Relaxed point defects in In2GeSe4 (C2/m)

Each is one defect in a periodic cell, named by the atoms that it adds and removes. Nearby atoms may have rearranged, and its site needn't be the most stable one. Unless it was free, the lattice is the bulk crystal's, which may come from another functional.

Rh in place of one Ge atom (Ge7In16RhSe32, charge +1), relaxed in HSE06:
56
Lattice="2.8281 7.9862 -6.1692 2.8281 -7.9862 -6.1692 -11.341 0 -6.1151" pbc="T T T"
In -2.625 0.008 -16.716
Se -5.246 0.003 -15.928
In -4.546 -1.983 -14.165
In -4.542 1.989 -14.163
Se 0.405 0 -12.475
Se -6.669 -6.212 -12.377
Se -6.584 -2.05 -12.417
Ge -1.395 -1.959 -12.399
Se -3.522 0.001 -12.375
Ge -1.387 1.967 -12.4
Se -6.58 2.053 -12.413
Se -6.667 6.214 -12.375
Se -3.53 -4.144 -12.266
Se -3.528 4.148 -12.261
In 1.68 -1.983 -10.56
In 1.678 1.988 -10.562
In -5.474 -3.908 -10.478
In -5.47 0.007 -10.525
In -5.479 3.926 -10.48
Se -0.894 -5.979 -9.583
Se -8.052 -3.971 -9.592
Se -0.934 -1.968 -9.592
Se -8.027 -0.002 -9.585
Se -0.939 1.956 -9.59
Se -8.058 3.974 -9.595
Se -0.894 5.972 -9.582
Se -4.785 -5.963 -8.873
Se 2.372 -3.968 -8.868
Se -4.748 -1.952 -8.866
Se 2.338 0.006 -8.878
Se -4.754 1.969 -8.865
Se 2.368 3.976 -8.869
Se -4.788 5.982 -8.872
In -0.203 -3.922 -7.981
In -0.207 3.913 -7.984
In -7.362 -1.986 -7.902
In -0.216 -0.006 -7.94
In -7.368 1.988 -7.906
Se -2.148 -4.145 -6.197
Ge 2.831 -4.01 -6.175
Ge 2.827 0.006 -6.174
Ge 2.825 4.017 -6.173
Se -2.142 4.141 -6.19
Se 0.99 -6.209 -6.085
Ge -4.295 -1.963 -6.052
Se -2.147 -0.001 -6.079
Ge -4.303 1.966 -6.055
Se 0.994 6.215 -6.083
Se 0.906 -2.052 -6.045
Se -6.082 0.002 -5.979
Se 0.91 2.054 -6.042
In -1.136 -1.982 -4.297
In -1.142 1.997 -4.309
Se -0.44 0.008 -2.536
In -3.055 -0.001 -1.741
Rh 0.003 0.002 -0.006

Rh in place of one Ge atom (Ge7In16RhSe32, atomic moments summing to 0.9 μB), relaxed in HSE06:
56
Lattice="2.8281 7.9862 -6.1692 2.8281 -7.9862 -6.1692 -11.341 0 -6.1151" pbc="T T T"
In -2.637 0.007 -16.755
Se -5.245 -0.031 -15.922
In -4.54 -2.003 -14.169
In -4.55 1.94 -14.191
Se -6.678 -6.187 -12.388
Se -6.596 -2.058 -12.431
Ge -1.417 -1.965 -12.393
Se -3.518 -0.028 -12.365
Se 0.442 -0.028 -12.424
Se -6.562 2.029 -12.418
Ge -1.429 2.039 -12.394
Se -6.523 6.066 -12.355
Se -3.506 -4.113 -12.268
Ge -8.513 3.999 -12.272
Se -3.382 4.053 -12.236
In 1.653 -1.96 -10.573
In 1.601 2.032 -10.569
In -5.488 3.991 -10.559
In -5.491 -3.947 -10.52
In -5.449 0.021 -10.507
Se -0.908 -5.993 -9.586
Se -8.045 -3.988 -9.583
Se -0.933 -2.012 -9.559
Se -7.997 -0.034 -9.577
Se -0.956 1.984 -9.575
Se -8.066 3.947 -9.58
Se -0.889 5.979 -9.58
Se -4.793 -5.974 -8.879
Se 2.383 -3.943 -8.881
Se -4.727 -1.98 -8.885
Se 2.315 0.037 -8.883
Se -4.75 2.016 -8.9
Se 2.362 3.994 -8.878
Se -4.776 5.997 -8.873
In -0.233 -0.016 -7.954
In -0.195 -3.987 -7.902
In -7.283 -2.029 -7.892
In -7.336 1.965 -7.888
In -0.191 3.951 -7.941
Se -2.298 -4.049 -6.223
Ge 2.829 -3.994 -6.189
Ge 2.829 0.002 -6.172
Se -2.173 4.115 -6.19
Se 0.843 -6.062 -6.103
Ge -4.253 -2.035 -6.065
Se -2.16 0.032 -6.094
Ge -4.27 1.971 -6.065
Se 0.999 6.191 -6.071
Se 0.883 -2.025 -6.042
Se -6.123 0.032 -6.034
Se 0.917 2.061 -6.028
In -1.131 -1.933 -4.269
In -1.145 2.01 -4.295
Se -0.437 0.036 -2.537
In -3.044 -0.002 -1.705
Rh 0.002 0.002 -0.003

Rh in place of one Ge atom (Ge7In16RhSe32, charge -1, atomic moments summing to 1.8 μB), relaxed in HSE06:
56
Lattice="2.8281 7.9862 -6.1692 2.8281 -7.9862 -6.1692 -11.341 0 -6.1151" pbc="T T T"
In -2.66 0.003 -16.722
Se -5.221 -0.006 -15.802
In -4.511 -1.962 -14.126
In -4.509 1.952 -14.128
Se -6.594 -6.093 -12.352
Se -6.569 -2.021 -12.391
Se 0.481 0 -12.413
Se -6.566 2.019 -12.391
Se -6.597 6.089 -12.354
Ge -1.436 -1.995 -12.341
Ge -8.511 -0.001 -12.284
Ge -1.43 1.998 -12.347
Ge -8.507 4.01 -12.284
Se -3.427 -4.03 -12.234
Se -3.433 0 -12.247
Se -3.426 4.035 -12.229
In 1.647 -2.003 -10.586
In 1.647 2.009 -10.586
In -5.504 -4.003 -10.538
In -5.471 0.002 -10.49
In -5.506 4.011 -10.536
Se -0.929 -5.998 -9.592
Se -8.057 -3.995 -9.555
Se -0.919 -2.021 -9.573
Se -8.019 -0.005 -9.558
Se -0.919 2.01 -9.573
Se -8.062 3.983 -9.556
Se -0.931 5.986 -9.591
Se -4.75 -5.987 -8.862
Se 2.381 -3.984 -8.897
Se -4.762 -2.01 -8.879
Se 2.338 0.005 -8.895
Se -4.762 2.02 -8.88
Se 2.378 3.994 -8.898
Se -4.752 5.998 -8.861
In -0.21 -0.003 -7.963
In -0.175 -4.012 -7.916
In -7.329 -2.01 -7.867
In -7.329 2.003 -7.867
In -0.176 4.003 -7.914
Se -2.255 -4.035 -6.224
Ge 2.828 -4.012 -6.169
Se -2.249 -0.001 -6.206
Se -2.254 4.029 -6.22
Se 0.915 -6.089 -6.099
Ge -4.251 -1.999 -6.105
Se 0.884 -2.019 -6.062
Ge -4.243 1.995 -6.111
Se 0.887 2.02 -6.063
Se 0.912 6.092 -6.102
Se -6.162 0 -6.04
In -1.172 -1.953 -4.326
In -1.17 1.961 -4.327
Se -0.46 0.005 -2.652
In -3.021 -0.003 -1.73
Rh 0.001 0 0

Rh in place of one Ge atom (Ge7In16RhSe32, charge +3), loosely relaxed in HSE06:
56
Lattice="2.8281 7.9862 -6.1692 2.8281 -7.9862 -6.1692 -11.341 0 -6.1151" pbc="T T T"
Se -6.006 -0.299 -16.051
In -4.598 -1.959 -14.185
In -4.301 2.218 -13.777
Ge -1.388 -1.979 -12.546
Se 0.51 -0.041 -12.515
Ge -1.167 1.939 -12.451
Se -6.598 -2.097 -12.39
Se -3.554 -0.042 -12.42
Se -6.604 1.958 -12.393
Se -6.598 -6.215 -12.348
Se -3.477 -4.133 -12.313
Se -6.598 6.275 -12.312
Se -3.508 4.213 -12.193
Ge -8.497 3.826 -12.121
Se 4.23 -1.701 -11.415
In -5.527 -0.079 -10.571
In -5.492 -4.005 -10.542
In 1.499 -1.898 -10.514
In 1.75 2.056 -10.542
In -5.471 3.861 -10.455
Se -0.826 -5.82 -9.717
Se -1.092 2 -9.706
Se -1.101 -2.002 -9.645
Se -8.082 -0.051 -9.56
Se -0.868 6.074 -9.603
Se -8.082 -4.166 -9.535
Se -8.031 3.894 -9.546
Se -4.794 -6.062 -8.953
Se -4.827 -2.026 -8.883
Se -4.72 1.883 -8.928
Se -4.874 6.02 -8.946
Se 2.396 -3.841 -8.832
Se 2.094 0.063 -8.801
Se 2.286 4.001 -8.784
In -0.46 0.024 -8.1
In -0.296 3.903 -8.143
In -0.185 -3.846 -7.986
In -7.433 -2.092 -7.984
In -7.301 1.914 -7.911
Se -2.114 -4.166 -6.205
Ge -4.109 -1.874 -6.16
Rh -11.263 0.046 -6.154
Ge -4.263 2.061 -6.176
Se -2.025 4.245 -6.208
Se 0.996 -6.224 -6.125
Ge 2.776 -4.004 -6.14
Se -5.866 0.047 -6.074
Se -2.108 -0.008 -6.075
Ge 2.72 -0.036 -6.104
Se 0.909 -2.117 -6.008
Se 0.888 2.058 -6.025
In -8.03 0.004 -4.587
In -1.088 -1.968 -4.259
In -1.013 2.072 -4.207
Se -0.464 0.008 -2.502
In -3.099 0.225 -1.91

Rh in place of one Ge atom (Ge7In16RhSe32, charge -3), relaxed in HSE06:
56
Lattice="2.8281 7.9862 -6.1692 2.8281 -7.9862 -6.1692 -11.341 0 -6.1151" pbc="T T T"
In -2.601 0.002 -16.704
Se -5.231 -0.005 -15.874
In -4.508 -1.973 -14.151
In -4.498 1.962 -14.149
Se -6.593 -2.006 -12.407
Se 0.469 0.001 -12.364
Se -6.587 2 -12.409
Se -6.646 -6.164 -12.34
Se -3.403 -4.023 -12.264
Ge -1.466 -2.011 -12.306
Ge -8.512 -0.001 -12.283
Se -3.401 -0.002 -12.266
Ge -1.457 2.009 -12.314
Ge -8.501 3.99 -12.287
Se -3.407 4.031 -12.258
Se -6.646 6.158 -12.345
In -5.532 -4.035 -10.57
In 1.651 -1.993 -10.596
In 1.655 1.999 -10.593
In -5.53 4.033 -10.563
In -5.472 0.002 -10.516
Se -0.974 -5.988 -9.589
Se -8.036 -0.004 -9.573
Se -8.115 3.973 -9.55
Se -0.982 5.978 -9.588
Se -8.106 -3.989 -9.546
Se -0.938 -2.028 -9.523
Se -0.925 2.024 -9.524
Se -4.7 -5.978 -8.865
Se 2.436 -3.974 -8.904
Se -4.756 -2.025 -8.928
Se 2.356 0.003 -8.881
Se -4.743 2.028 -8.929
Se 2.426 3.987 -8.908
Se -4.707 5.988 -8.863
In -0.15 -4.034 -7.889
In -7.337 -2.001 -7.86
In -0.208 -0.003 -7.934
In -7.332 1.994 -7.856
In -0.15 4.035 -7.882
Se -2.275 -4.031 -6.194
Ge 2.824 -3.992 -6.172
Se -2.282 0.002 -6.187
Se -2.279 4.022 -6.188
Se 0.964 -6.159 -6.11
Ge -4.224 -2.008 -6.138
Rh -11.339 -0.001 -6.115
Se -6.152 -0.001 -6.089
Ge -4.214 2.01 -6.143
Se 0.964 6.164 -6.114
Se 0.905 -1.999 -6.045
Se 0.912 2.004 -6.047
In -1.184 -1.961 -4.305
In -1.173 1.971 -4.301
Se -0.449 0.004 -2.579
In -3.08 -0.004 -1.748

Rh in place of one Ge atom (Ge7In16RhSe32, charge -2, atomic moments summing to 1 μB), relaxed in HSE06:
56
Lattice="2.8281 7.9862 -6.1692 2.8281 -7.9862 -6.1692 -11.341 0 -6.1151" pbc="T T T"
In -2.657 0.007 -16.718
Se -5.24 -0.019 -15.816
In -4.519 -1.976 -14.129
In -4.533 1.943 -14.149
Se -6.612 -2.03 -12.41
Se 0.462 -0.019 -12.389
Se -6.585 2.003 -12.407
Se -6.644 -6.121 -12.349
Ge -1.479 -1.956 -12.325
Se -3.456 -0.013 -12.25
Rh 5.643 0.003 -12.339
Ge -1.445 2.077 -12.341
Se -6.636 6.158 -12.345
Se -3.46 -4.03 -12.249
Se -3.398 4.037 -12.217
In -5.533 -3.998 -10.55
In 1.638 -1.99 -10.601
In 1.627 2.01 -10.591
In -5.559 4.056 -10.559
In -5.473 0.025 -10.477
Se -0.974 -6.004 -9.601
Se -8.077 -3.99 -9.556
Se -0.93 -2.046 -9.552
Se -8.028 -0.004 -9.572
Se -0.947 2.02 -9.552
Se -0.94 5.97 -9.595
Se -8.141 3.978 -9.542
Se -4.768 -5.963 -8.855
Se 2.429 -3.972 -8.912
Se -4.757 -2.011 -8.898
Se 2.324 0.011 -8.883
Se -4.777 2.058 -8.9
Se 2.372 3.999 -8.898
Se -4.737 6.012 -8.85
In -0.23 -0.014 -7.97
In -0.151 -4.046 -7.894
In -7.333 -2.002 -7.861
In -7.346 1.999 -7.852
In -0.171 4.009 -7.897
Se -2.312 -4.029 -6.235
Ge 2.829 -3.995 -6.204
Se -2.258 0.02 -6.204
Ge 2.815 0.001 -6.17
Se -2.252 4.035 -6.204
Se 0.924 -6.153 -6.11
Ge -4.264 -2.067 -6.105
Se -6.175 0.025 -6.064
Ge -4.229 1.966 -6.126
Ge 2.813 3.998 -6.138
Se 0.931 6.126 -6.107
Se 0.873 -1.997 -6.047
Se 0.901 2.033 -6.044
In -1.176 -1.934 -4.303
In -1.193 1.983 -4.326
Se -0.469 0.027 -2.639
In -3.052 0.002 -1.732

Fe in place of one Ge atom (FeGe7In16Se32, atomic moments summing to 3.8 μB), loosely relaxed in r2SCAN+rVV10:
56
Lattice="2.8281 7.9862 -6.1692 2.8281 -7.9862 -6.1692 -11.341 0 -6.1151" pbc="T T T"
In -2.657 0.012 -16.709
Se -5.226 -0.007 -15.786
In -4.501 -1.985 -14.104
In -4.493 1.978 -14.109
Se -6.634 -6.082 -12.382
Se -6.566 -2.019 -12.379
Se 0.524 0.002 -12.392
Se -6.563 2.018 -12.384
Se -6.642 6.077 -12.384
Ge -8.506 -4.016 -12.282
Ge -1.442 -2.001 -12.327
Ge -8.511 0 -12.284
Se -3.434 0.002 -12.26
Ge -1.441 2.003 -12.329
Se -3.427 -4.032 -12.227
Se -3.433 4.042 -12.225
In 1.648 -1.998 -10.574
In 1.638 1.995 -10.573
In -5.505 -3.975 -10.52
In -5.486 0.003 -10.508
In -5.506 3.976 -10.515
Se -0.934 -5.996 -9.566
Se -8.073 -3.985 -9.551
Se -0.95 -1.997 -9.586
Se -8.054 -0.004 -9.56
Se -0.953 1.99 -9.579
Se -8.074 3.983 -9.56
Se -0.947 5.977 -9.576
Se -4.734 -5.976 -8.877
Se 2.394 -3.984 -8.893
Se -4.73 -1.992 -8.874
Se 2.372 0.004 -8.893
Se -4.732 1.997 -8.867
Se 2.393 3.985 -8.903
Se -4.746 5.995 -8.887
In -0.174 -3.976 -7.938
In -7.321 -1.995 -7.88
In -0.196 -0.003 -7.944
In -7.329 1.997 -7.877
In -0.176 3.974 -7.933
Se -2.248 -4.043 -6.229
Se -2.248 -0.002 -6.193
Se -2.254 4.032 -6.226
Ge 2.828 4.016 -6.173
Se 0.96 -6.077 -6.068
Ge -4.24 -2.005 -6.124
Se 0.882 -2.019 -6.069
Fe -11.339 -0.001 -6.115
Se -6.205 -0.003 -6.06
Ge -4.239 2.001 -6.126
Se 0.885 2.019 -6.073
Se 0.953 6.08 -6.072
In -1.188 -1.979 -4.345
In -1.179 1.984 -4.348
Se -0.455 0.005 -2.667
In -3.024 -0.012 -1.742

Fe in place of one Ge atom (FeGe7In16Se32, charge +2, atomic moments summing to 3.8 μB), relaxed in r2SCAN+rVV10:
56
Lattice="2.8281 7.9862 -6.1692 2.8281 -7.9862 -6.1692 -11.341 0 -6.1151" pbc="T T T"
In -2.672 0.003 -16.694
Se -5.262 -0.004 -15.836
In -4.491 -1.987 -14.116
In -4.496 1.982 -14.121
Se -6.665 -6.026 -12.416
Se -6.552 -2.002 -12.362
Se 0.599 0.002 -12.371
Se -6.552 2.003 -12.362
Se -6.674 6.032 -12.421
Ge -8.512 -4.003 -12.283
Ge -1.408 -2.008 -12.319
Se -3.441 0.002 -12.284
Ge -1.408 2.009 -12.32
Ge -8.509 4.003 -12.286
Se -3.422 -4.002 -12.241
Se -3.427 4.007 -12.243
In -5.483 -3.97 -10.491
In 1.658 -2.002 -10.54
In -5.472 0 -10.495
In 1.66 2.004 -10.54
In -5.48 3.974 -10.489
Se -0.939 -5.997 -9.565
Se -8.074 -4 -9.578
Se -0.955 -1.989 -9.606
Se -8.061 -0.001 -9.578
Se -0.955 1.981 -9.607
Se -8.069 3.996 -9.577
Se -0.938 5.991 -9.566
Se -4.742 -5.99 -8.887
Se 2.389 -3.996 -8.876
Se 2.378 0.001 -8.875
Se 2.391 4.001 -8.875
Se -4.74 5.996 -8.888
Se -4.727 -1.983 -8.847
Se -4.725 1.988 -8.847
In -0.2 -3.976 -7.963
In -0.211 -0.001 -7.958
In -0.2 3.969 -7.963
In -7.342 -2.004 -7.914
In -7.338 2.002 -7.913
Se -2.255 -4.008 -6.211
Se -2.24 -0.002 -6.168
Ge 2.829 0 -6.169
Se -2.259 4.002 -6.211
Ge -4.274 -2.009 -6.134
Se 0.871 -2.005 -6.093
Fe -11.339 0.001 -6.114
Se -6.281 -0.002 -6.081
Ge -4.271 2.008 -6.134
Se 0.871 2.001 -6.09
Se 0.994 -6.032 -6.031
Se 0.984 6.027 -6.039
In -1.185 -1.983 -4.334
In -1.187 1.985 -4.334
Se -0.419 0 -2.616
In -3.009 -0.003 -1.757

Fe in place of one Ge atom (FeGe7In16Se32, charge -2, atomic moments summing to 2.4 μB), relaxed in r2SCAN+rVV10:
56
Lattice="2.8281 7.9862 -6.1692 2.8281 -7.9862 -6.1692 -11.341 0 -6.1151" pbc="T T T"
In -2.674 0.008 -16.712
Se -5.263 -0.003 -15.78
In -4.489 -1.973 -14.125
In -4.486 1.967 -14.121
Se -6.629 -6.092 -12.365
Se -6.571 -2.019 -12.383
Se 0.501 0.003 -12.401
Se -6.572 2.011 -12.379
Se -6.624 6.082 -12.374
Se -3.414 -4.014 -12.252
Ge -1.44 -1.99 -12.32
Ge -8.511 -0.003 -12.284
Se -3.412 0.003 -12.258
Ge -1.425 1.993 -12.346
Ge -8.504 4.022 -12.283
Se -3.411 4.026 -12.243
In 1.637 -1.996 -10.578
In 1.633 2.001 -10.578
In -5.512 -3.991 -10.54
In -5.495 0.006 -10.496
In -5.516 4.006 -10.538
Se -0.977 -6 -9.563
Se -0.982 -2.025 -9.551
Se -8.087 -0.007 -9.55
Se -0.973 2.008 -9.555
Se -0.987 5.976 -9.56
Se -8.1 -3.986 -9.541
Se -8.11 3.98 -9.548
Se -4.694 -5.978 -8.893
Se 2.429 -3.981 -8.906
Se -4.708 -2.01 -8.898
Se 2.407 0.006 -8.903
Se -4.698 2.025 -8.901
Se 2.418 3.988 -8.913
Se -4.703 5.999 -8.889
In -0.185 -0.006 -7.956
In -0.165 -4.007 -7.915
In -7.314 -2.001 -7.874
In -7.317 1.996 -7.875
In -0.17 3.989 -7.913
Se -2.27 -4.025 -6.21
Ge 2.824 -4.026 -6.171
Se -2.27 -0.002 -6.196
Se -2.268 4.014 -6.201
Se 0.943 -6.082 -6.08
Ge -4.256 -1.994 -6.108
Se 0.89 -2.012 -6.074
Fe -11.339 -0.001 -6.115
Se -6.183 -0.002 -6.052
Ge -4.24 1.99 -6.132
Se 0.889 2.019 -6.069
Se 0.947 6.092 -6.09
In -1.196 -1.967 -4.333
In -1.191 1.971 -4.328
Se -0.418 0.002 -2.674
In -3.007 -0.01 -1.741

Fe in place of one Ge atom (FeGe7In16Se32, charge -1, atomic moments summing to 3 μB), loosely relaxed in r2SCAN+rVV10:
56
Lattice="2.8281 7.9862 -6.1692 2.8281 -7.9862 -6.1692 -11.341 0 -6.1151" pbc="T T T"
In -2.657 0.005 -16.727
Se -5.219 -0.002 -15.801
In -4.501 -1.976 -14.116
In -4.5 1.966 -14.115
Se -6.636 -6.088 -12.375
Se -6.569 -2.015 -12.389
Se 0.513 -0.002 -12.388
Se -6.568 2.01 -12.386
Se -6.628 6.076 -12.378
Ge -8.502 -4.02 -12.289
Ge -1.445 -1.994 -12.323
Ge -8.511 0 -12.284
Se -3.421 -0.001 -12.254
Ge -1.434 2.012 -12.342
Se -3.423 -4.022 -12.234
Se -3.414 4.028 -12.225
In 1.656 -2.006 -10.579
In 1.645 1.999 -10.578
In -5.503 -3.974 -10.533
In -5.483 0.011 -10.508
In -5.527 4.002 -10.543
Se -0.942 -6.002 -9.569
Se -8.072 -3.992 -9.558
Se -0.937 -2.013 -9.573
Se -8.054 -0.001 -9.566
Se -0.947 1.99 -9.577
Se -8.098 3.987 -9.561
Se -0.949 5.978 -9.566
Se -4.732 -5.98 -8.887
Se 2.417 -3.988 -8.893
Se -4.734 -1.99 -8.876
Se 2.372 -0.001 -8.886
Se -4.743 2.013 -8.88
Se 2.39 3.992 -8.896
Se -4.738 6.001 -8.884
In -0.155 -4.002 -7.91
In -7.326 -2.001 -7.874
In -0.198 -0.011 -7.944
In -7.337 2.005 -7.874
In -0.178 3.974 -7.919
Se -2.266 -4.028 -6.225
Se -2.26 0.001 -6.2
Se -2.258 4.021 -6.219
Ge 2.821 4.019 -6.165
Se 0.947 -6.078 -6.075
Ge -4.246 -2.012 -6.111
Se 0.887 -2.01 -6.067
Fe -11.339 0 -6.115
Se -6.194 0.001 -6.065
Ge -4.237 1.993 -6.13
Se 0.888 2.015 -6.064
Se 0.955 6.088 -6.078
In -1.181 -1.966 -4.338
In -1.18 1.975 -4.337
Se -0.461 0.002 -2.651
In -3.023 -0.007 -1.726

Fe in place of one Ge atom (FeGe7In16Se32, charge +1, atomic moments summing to 4.5 μB), relaxed in r2SCAN+rVV10:
56
Lattice="2.8281 7.9862 -6.1692 2.8281 -7.9862 -6.1692 -11.341 0 -6.1151" pbc="T T T"
In -2.682 0.003 -16.726
Se -5.283 -0.005 -15.809
In -4.505 -1.995 -14.116
In -4.506 1.985 -14.12
Se -6.666 -6.074 -12.408
Se -6.562 -2.017 -12.371
Se 0.551 -0.002 -12.381
Se -6.559 2.016 -12.371
Se -6.67 6.072 -12.411
Ge -8.511 -3.996 -12.281
Ge -1.442 -2.001 -12.319
Ge -8.512 -0.001 -12.284
Se -3.447 0.001 -12.275
Ge -1.441 2.005 -12.323
Se -3.433 -4.029 -12.235
Se -3.432 4.033 -12.233
In 1.635 -1.989 -10.567
In 1.636 1.993 -10.568
In -5.491 -3.965 -10.498
In -5.468 0.002 -10.492
In -5.491 3.971 -10.499
Se -0.922 -6.004 -9.557
Se -8.071 -3.981 -9.563
Se -0.97 -1.995 -9.599
Se -8.04 -0.004 -9.568
Se -0.97 1.986 -9.599
Se -8.071 3.973 -9.563
Se -0.922 5.995 -9.557
Se -4.757 -5.996 -8.896
Se 2.39 -3.974 -8.89
Se -4.711 -1.987 -8.854
Se 2.357 0.004 -8.884
Se -4.71 1.994 -8.854
Se 2.389 3.98 -8.891
Se -4.759 6.004 -8.896
In -0.19 -3.972 -7.955
In -0.215 -0.003 -7.961
In -0.192 3.964 -7.956
In -7.316 -1.993 -7.886
In -7.316 1.989 -7.887
Se -2.249 -4.033 -6.22
Se -2.234 -0.002 -6.178
Se -2.247 4.028 -6.217
Ge 2.83 3.994 -6.172
Ge -4.24 -2.005 -6.131
Se 0.878 -2.017 -6.082
Fe -11.339 -0.001 -6.114
Se -6.232 0.001 -6.072
Ge -4.239 2 -6.134
Se 0.88 2.016 -6.082
Se 0.99 -6.073 -6.042
Se 0.986 6.074 -6.045
In -1.174 -1.985 -4.333
In -1.176 1.994 -4.337
Se -0.397 0.005 -2.643
In -2.998 -0.003 -1.727

Fe in place of one Ge atom (FeGe7In16Se32, charge +1, atomic moments summing to 4.5 μB), relaxed in HSE06:
56
Lattice="2.8281 7.9862 -6.1692 2.8281 -7.9862 -6.1692 -11.341 0 -6.1151" pbc="T T T"
In -2.669 0.002 -16.71
Se -5.242 -0.004 -15.815
In -4.502 -1.989 -14.119
In -4.503 1.982 -14.122
Se -6.619 -6.021 -12.389
Se -6.541 -1.993 -12.367
Se 0.568 0 -12.385
Se -6.54 1.993 -12.368
Se -6.625 6.022 -12.392
Ge -8.51 -4.001 -12.282
Ge -1.421 -2.003 -12.329
Ge -8.512 -0.001 -12.284
Se -3.429 0.001 -12.27
Ge -1.419 2.004 -12.331
Se -3.421 -4.004 -12.235
Se -3.423 4.008 -12.235
In 1.646 -1.998 -10.559
In 1.648 1.999 -10.56
In -5.473 -3.978 -10.502
In -5.45 0.003 -10.488
In -5.475 3.984 -10.503
Se -0.916 -6.003 -9.571
Se -8.041 -3.988 -9.568
Se -0.939 -2.006 -9.606
Se -8.016 -0.003 -9.571
Se -0.939 1.996 -9.607
Se -8.042 3.983 -9.568
Se -0.915 5.994 -9.572
Se -4.765 -5.995 -8.881
Se 2.361 -3.984 -8.885
Se 2.334 0.002 -8.882
Se 2.36 3.988 -8.885
Se -4.765 6.002 -8.882
Se -4.742 -1.997 -8.847
Se -4.742 2.005 -8.847
In -0.206 -3.985 -7.951
In -0.232 -0.003 -7.966
In -0.209 3.977 -7.951
In -7.329 -1.999 -7.893
In -7.328 1.997 -7.894
Se -2.258 -4.009 -6.218
Se -2.252 -0.002 -6.184
Se -2.259 4.004 -6.218
Ge 2.829 4 -6.171
Se 0.945 -6.023 -6.061
Ge -4.261 -2.004 -6.123
Se 0.859 -1.995 -6.085
Fe -11.339 -0.001 -6.114
Se -6.248 -0.001 -6.067
Ge -4.26 2.001 -6.125
Se 0.86 1.993 -6.086
Se 0.939 6.021 -6.064
In -1.177 -1.982 -4.331
In -1.179 1.988 -4.334
Se -0.438 0.004 -2.638
In -3.011 -0.003 -1.743

Fe in place of one Ge atom (FeGe7In16Se32, atomic moments summing to 3.8 μB), relaxed in HSE06:
56
Lattice="2.8281 7.9862 -6.1692 2.8281 -7.9862 -6.1692 -11.341 0 -6.1151" pbc="T T T"
In -2.653 0.01 -16.702
Se -5.221 -0.003 -15.77
In -4.503 -1.98 -14.104
In -4.497 1.977 -14.105
Se -6.598 -6.062 -12.367
Se -6.556 -2.019 -12.376
Se 0.517 0.003 -12.401
Se -6.554 2.021 -12.377
Se -6.621 6.07 -12.377
Ge -8.509 -4.015 -12.282
Ge -1.436 -1.998 -12.328
Ge -1.434 1.997 -12.332
Se -3.423 -4.025 -12.232
Se -3.423 0.002 -12.25
Se -3.432 4.037 -12.23
In 1.641 -1.997 -10.579
In 1.638 1.994 -10.58
In -5.481 -3.975 -10.515
In -5.467 0.004 -10.506
In -5.484 3.984 -10.51
Se -0.918 -5.998 -9.581
Se -8.038 -3.985 -9.552
Se -0.932 -2.003 -9.589
Se -8.017 -0.003 -9.557
Se -0.934 1.989 -9.585
Se -8.041 3.98 -9.557
Se -0.927 5.979 -9.585
Se -4.754 -5.98 -8.868
Se 2.361 -3.98 -8.896
Se -4.746 -1.989 -8.867
Se 2.336 0.002 -8.897
Se -4.749 2.002 -8.863
Se 2.357 3.984 -8.9
Se -4.762 5.998 -8.872
In -0.197 -3.985 -7.942
In -7.32 -1.994 -7.873
In -0.215 -0.005 -7.947
In -7.322 1.996 -7.875
In -0.2 3.975 -7.937
Se -2.25 -4.037 -6.223
Se -2.258 -0.003 -6.203
Ge 2.829 0 -6.169
Se -2.258 4.024 -6.221
Ge 2.83 4.015 -6.172
Se 0.94 -6.071 -6.077
Ge -4.248 -1.998 -6.121
Se 0.873 -2.022 -6.076
Fe -11.339 -0.001 -6.115
Se -6.198 -0.003 -6.052
Ge -4.244 1.997 -6.125
Se 0.874 2.019 -6.077
Se 0.917 6.061 -6.086
In -1.184 -1.977 -4.349
In -1.178 1.979 -4.348
Se -0.459 0.002 -2.683
In -3.027 -0.011 -1.75

Fe in place of one Ge atom (FeGe7In16Se32, charge -1, atomic moments summing to 3.1 μB), relaxed in HSE06:
56
Lattice="2.8281 7.9862 -6.1692 2.8281 -7.9862 -6.1692 -11.341 0 -6.1151" pbc="T T T"
In -2.642 0.007 -16.715
Se -5.232 -0.003 -15.794
In -4.495 -1.98 -14.12
In -4.492 1.972 -14.118
Se -6.611 -6.066 -12.382
Se -6.561 -2.024 -12.389
Se 0.499 -0.003 -12.383
Se -6.559 2.013 -12.391
Se -6.6 6.062 -12.392
Ge -8.507 -4.011 -12.291
Se -3.42 -4.03 -12.257
Ge -1.453 -1.984 -12.321
Ge -8.511 0 -12.284
Se -3.412 0 -12.269
Ge -1.433 2.013 -12.344
Se -3.409 4.034 -12.243
In 1.635 -1.998 -10.572
In 1.621 1.995 -10.571
In -5.473 -3.97 -10.52
In -5.462 0.013 -10.51
In -5.495 3.998 -10.528
Se -0.942 -6 -9.573
Se -8.039 -3.979 -9.558
Se -0.94 -2.013 -9.574
Se -8.026 -0.004 -9.562
Se -0.95 1.985 -9.575
Se -8.072 3.975 -9.558
Se -0.945 5.976 -9.571
Se -4.735 -5.976 -8.882
Se 2.391 -3.976 -8.895
Se -4.731 -1.986 -8.879
Se 2.345 0.003 -8.891
Se -4.741 2.012 -8.879
Se 2.358 3.978 -8.894
Se -4.739 6 -8.88
In -0.186 -3.999 -7.925
In -7.302 -1.995 -7.882
In -0.219 -0.014 -7.943
In -7.317 1.997 -7.881
In -0.209 3.97 -7.933
Se -2.272 -4.035 -6.21
Se -2.268 -0.001 -6.184
Se -2.261 4.03 -6.197
Ge 2.826 4.01 -6.162
Se 0.919 -6.062 -6.061
Ge -4.247 -2.013 -6.109
Se 0.879 -2.014 -6.062
Fe -11.339 -0.001 -6.115
Se -6.18 0.002 -6.07
Ge -4.229 1.983 -6.132
Se 0.88 2.023 -6.064
Se 0.93 6.065 -6.071
In -1.189 -1.973 -4.335
In -1.187 1.979 -4.333
Se -0.449 0.002 -2.658
In -3.039 -0.007 -1.738
